Relaxed surfaces of HfTiN (Cmmm)

Miller indices refer to the conventional cell with roughly a = 7.0 Å, b = 7.5 Å, c = 3.1 Å. A slab's termination, or an adsorbate's site, needn't be the most stable one. Unless it was free, the lattice is the bulk crystal's, which may come from another functional.

A (100) slab with H added as an adsorbate (HHf12N12Ti12), relaxed in RPBE with the first 24 atoms held:
37
Lattice="6.3523 0 0 0 7.6079 0 0 0 24.8894" pbc="T T F"
Ti 1.588 0 6.395
Ti 4.764 0 6.395
N 1.588 3.804 7.575
N 4.764 3.804 7.575
N 0 0 7.66
N 3.176 0 7.66
Hf 0 2.261 7.662
Hf 3.176 2.261 7.662
Hf 0 5.347 7.662
Hf 3.176 5.347 7.662
Ti 1.588 0 9.069
Ti 4.764 0 9.069
Ti 1.588 3.804 9.801
Ti 4.764 3.804 9.801
N 1.588 0 11.195
N 4.764 0 11.195
Hf 0 1.593 11.195
Hf 3.176 1.593 11.195
N 0 3.804 11.195
N 3.176 3.804 11.195
Hf 0 6.015 11.195
Hf 3.176 6.015 11.195
Ti 1.588 3.804 12.589
Ti 4.764 3.804 12.589
Ti 1.61 -0.001 13.33
Ti 4.743 -0.001 13.33
N 0 0 14.679
Hf 0 2.266 14.686
Hf 3.176 2.254 14.722
Hf 0 5.34 14.687
Hf 3.176 5.352 14.724
N 3.176 -0.001 14.785
N 1.592 3.803 14.811
N 4.761 3.803 14.811
Ti 1.49 0 16.033
Ti 4.863 0 16.033
H 0 0.007 17.275

A (100) slab with H added as an adsorbate (HHf12N12Ti12), relaxed in RPBE with the first 24 atoms held:
37
Lattice="6.3523 0 0 0 7.6079 0 0 0 24.8894" pbc="T T F"
Ti 1.588 0 6.395
Ti 4.764 0 6.395
N 1.588 3.804 7.575
N 4.764 3.804 7.575
N 0 0 7.66
N 3.176 0 7.66
Hf 0 2.261 7.662
Hf 3.176 2.261 7.662
Hf 0 5.347 7.662
Hf 3.176 5.347 7.662
Ti 1.588 0 9.069
Ti 4.764 0 9.069
Ti 1.588 3.804 9.801
Ti 4.764 3.804 9.801
N 1.588 0 11.195
N 4.764 0 11.195
Hf 0 1.593 11.195
Hf 3.176 1.593 11.195
N 0 3.804 11.195
N 3.176 3.804 11.195
Hf 0 6.015 11.195
Hf 3.176 6.015 11.195
Ti 1.588 3.804 12.589
Ti 4.764 3.804 12.589
Ti 1.617 0.01 13.32
Ti 4.735 0.01 13.32
N 0 0.028 14.646
Hf 0 2.273 14.733
Hf 3.176 2.277 14.732
Hf 3.176 5.358 14.687
N 3.176 0.017 14.795
N 1.589 3.813 14.818
N 4.763 3.813 14.818
Hf 0 5.375 14.751
Ti 1.527 7.58 16.004
Ti 4.825 7.58 16.004
H 0 6.396 16.728

A (100) slab with H added as an adsorbate (HHf12N12Ti12), relaxed in RPBE with the first 24 atoms held:
37
Lattice="6.3523 0 0 0 7.6079 0 0 0 24.8894" pbc="T T F"
Ti 1.588 0 6.395
Ti 4.764 0 6.395
N 1.588 3.804 7.575
N 4.764 3.804 7.575
N 0 0 7.66
N 3.176 0 7.66
Hf 0 2.261 7.662
Hf 3.176 2.261 7.662
Hf 0 5.347 7.662
Hf 3.176 5.347 7.662
Ti 1.588 0 9.069
Ti 4.764 0 9.069
Ti 1.588 3.804 9.801
Ti 4.764 3.804 9.801
N 1.588 0 11.195
N 4.764 0 11.195
Hf 0 1.593 11.195
Hf 3.176 1.593 11.195
N 0 3.804 11.195
N 3.176 3.804 11.195
Hf 0 6.015 11.195
Hf 3.176 6.015 11.195
Ti 1.588 3.804 12.589
Ti 4.764 3.804 12.589
Ti 4.764 0.002 13.322
Ti 1.588 7.588 13.32
Hf 3.178 2.257 14.711
Hf 6.351 2.257 14.711
N 0 7.6 14.737
N 3.176 7.6 14.737
N 1.588 3.817 14.811
N 4.764 3.773 14.769
Hf 3.183 5.349 14.765
Hf 6.345 5.349 14.765
Ti 1.588 0.043 16.005
Ti 4.764 0.066 16.018
H 4.764 5.824 16.147

A (100) slab with OH added as an adsorbate (HHf12N12OTi12), relaxed in RPBE with the first 24 atoms held:
38
Lattice="6.3523 0 0 0 7.6079 0 0 0 24.8894" pbc="T T F"
Ti 1.588 0 6.395
Ti 4.764 0 6.395
N 1.588 3.804 7.575
N 4.764 3.804 7.575
N 0 0 7.66
N 3.176 0 7.66
Hf 0 2.261 7.662
Hf 3.176 2.261 7.662
Hf 0 5.347 7.662
Hf 3.176 5.347 7.662
Ti 1.588 0 9.069
Ti 4.764 0 9.069
Ti 1.588 3.804 9.801
Ti 4.764 3.804 9.801
N 1.588 0 11.195
N 4.764 0 11.195
Hf 0 1.593 11.195
Hf 3.176 1.593 11.195
N 0 3.804 11.195
N 3.176 3.804 11.195
Hf 0 6.015 11.195
Hf 3.176 6.015 11.195
Ti 1.588 3.804 12.589
Ti 4.764 3.804 12.589
Ti 1.561 0.001 13.337
Ti 4.792 0.001 13.337
Hf 3.176 2.272 14.642
Hf 3.176 5.338 14.642
N 3.176 0.001 14.71
Hf 0 2.255 14.73
Hf 0 5.355 14.73
N 0 0 14.773
N 1.581 3.805 14.803
N 4.771 3.805 14.803
Ti 1.665 0.002 16.053
Ti 4.687 0.001 16.053
O 3.176 0.004 17.477
H 3.176 7.584 18.443

A (100) slab with OH added as an adsorbate (HHf12N12OTi12), relaxed in RPBE with the first 24 atoms held:
38
Lattice="6.3523 0 0 0 7.6079 0 0 0 24.8894" pbc="T T F"
Ti 1.588 0 6.395
Ti 4.764 0 6.395
N 1.588 3.804 7.575
N 4.764 3.804 7.575
N 0 0 7.66
N 3.176 0 7.66
Hf 0 2.261 7.662
Hf 3.176 2.261 7.662
Hf 0 5.347 7.662
Hf 3.176 5.347 7.662
Ti 1.588 0 9.069
Ti 4.764 0 9.069
Ti 1.588 3.804 9.801
Ti 4.764 3.804 9.801
N 1.588 0 11.195
N 4.764 0 11.195
Hf 0 1.593 11.195
Hf 3.176 1.593 11.195
N 0 3.804 11.195
N 3.176 3.804 11.195
Hf 0 6.015 11.195
Hf 3.176 6.015 11.195
Ti 1.588 3.804 12.589
Ti 4.764 3.804 12.589
Ti 1.588 0 13.343
Ti 4.764 0 13.313
Hf 3.177 2.263 14.694
Hf 6.352 2.263 14.694
Hf 3.177 5.345 14.694
Hf 6.352 5.345 14.694
N 0.001 0 14.757
N 3.175 0 14.757
N 1.588 3.804 14.8
N 4.764 3.804 14.809
Ti 4.764 0 15.985
Ti 1.588 0 16.103
O 1.588 0 17.948
H 1.588 0 18.91
